Relaxed crystal structures

Rb3Hg2 (Immm), relaxed in r2SCAN:
{"group": "Immm", "cell": {"a": 5.508, "b": 7.952, "c": 11.123}, "sites": [["Rb", "2a", 0, 0, 0], ["Rb", "4j", 0.5, 0, 0.2952], ["Hg", "4h", 0, 0.183, 0.5]]}

Cs2PtHg (P-3m1), relaxed in r2SCAN:
{"group": "P-3m1", "cell": {"a": 5.962, "c": 5.313}, "sites": [["Pt", "1a", 0, 0, 0], ["Hg", "1b", 0, 0, 0.5], ["Cs", "2d", "1/3", "2/3", 0.19]]}

Cs2PtHg (Cmcm), relaxed in r2SCAN:
{"group": "Cmcm", "cell": {"a": 11.332, "b": 8.319, "c": 6.223}, "sites": [["Pt", "4a", 0, 0, 0], ["Hg", "4c", 0, 0.2686, 0.25], ["Cs", "8g", 0.169, 0.6834, 0.25]]}

Cs2Au2Hg (I4/mmm), relaxed in r2SCAN:
{"group": "I4/mmm", "cell": {"a": 5.015, "c": 18.697}, "sites": [["Hg", "2a", 0, 0, 0], ["Au", "4e", 0, 0, 0.1555], ["Cs", "4e", 0, 0, 0.3504]]}

CsAuHg (Pnma), relaxed in r2SCAN:
{"group": "Pnma", "cell": {"a": 9.51, "b": 7.944, "c": 12.374}, "sites": [["Cs", "4c", 0.0464, 0.25, 0.6991], ["Cs", "4c", 0.8421, 0.25, 0.057], ["Hg", "4c", 0.4649, 0.25, 0.1539], ["Hg", "4c", 0.2244, 0.25, 0.9814], ["Au", "8d", 0.1752, 0.0711, 0.1852]]}

CsAuHg (P21/c), relaxed in r2SCAN:
{"group": "P2_1/c", "cell": {"a": 8.489, "b": 10.705, "c": 9.299, "beta": 87.54}, "sites": [["Cs", "4e", 0.1378, 0.6773, -0.0354], ["Cs", "4e", 0.2086, 0.0778, 0.8361], ["Hg", "4e", 0.409, 0.1182, 0.4488], ["Hg", "4e", 0.3801, 0.9028, 0.1426], ["Au", "4e", 0.1527, 0.101, 0.2341], ["Au", "4e", 0.4734, 0.1788, 0.1455]]}

Rb2HgSn (Cmcm), relaxed in r2SCAN:
{"group": "Cmcm", "cell": {"a": 11.396, "b": 8.437, "c": 6.969}, "sites": [["Hg", "4a", 0, 0, 0], ["Sn", "4c", 0, 0.2557, 0.25], ["Rb", "8g", 0.1686, 0.6575, 0.25]]}

CsHgBi (Cmcm), relaxed in r2SCAN:
{"group": "Cmcm", "cell": {"a": 7.945, "b": 9.394, "c": 7.685}, "sites": [["Hg", "4a", 0, 0, 0], ["Bi", "4c", 0, 0.215, 0.25], ["Cs", "4c", 0, 0.6407, 0.25]]}

CsHgBi (P21/m), relaxed in r2SCAN:
{"group": "P2_1/m", "cell": {"a": 6.407, "b": 7.691, "c": 5.745, "beta": 83}, "sites": [["Hg", "2a", 0, 0, 0], ["Bi", "2e", 0.0991, 0.25, 0.3229], ["Cs", "2e", 0.5538, 0.25, 0.7351]]}

Cs2Hg3Sn2 (I213), relaxed in r2SCAN:
{"group": "I2_13", "cell": {"a": 10.633}, "sites": [["Hg", "12b", 0.2441, 0, 0.25], ["Sn", "8a", 0.2608, 0.2608, 0.2608], ["Cs", "8a", 0.9787, 0.9787, 0.9787]]}

Cs2Hg3Sn2 (P-43m), relaxed in r2SCAN:
{"group": "P-43m", "cell": {"a": 8.388}, "sites": [["Hg", "6f", 0.3087, 0, 0], ["Sn", "4e", 0.2351, 0.2351, 0.2351], ["Cs", "4e", 0.6945, 0.6945, 0.6945]]}

Cs3Hg2SnBi (P21/m), relaxed in r2SCAN:
{"group": "P2_1/m", "cell": {"a": 6.943, "b": 7.471, "c": 12.68, "beta": 97.79}, "sites": [["Hg", "4f", 0.1013, 0.0163, 0.2219], ["Sn", "2e", 0.303, 0.25, 0.3629], ["Bi", "2e", 0.9325, 0.75, 0.0776], ["Cs", "2e", 0.5823, 0.75, 0.2998], ["Cs", "2e", 0.1743, 0.75, 0.4921], ["Cs", "2e", 0.6201, 0.25, 0.0918]]}

Cs2HgSn (I-4c2), relaxed in r2SCAN:
{"group": "I-4c2", "cell": {"a": 12.26, "c": 20}, "sites": [["Sn", "16i", 0.0588, 0.1052, 0.947], ["Hg", "16i", 0.074, 0.3789, 0.299], ["Cs", "16i", 0.137, 0.2533, 0.1225], ["Cs", "8h", 0.8758, 0.3758, 0], ["Cs", "8e", 0.3798, 0.3798, 0.25]]}
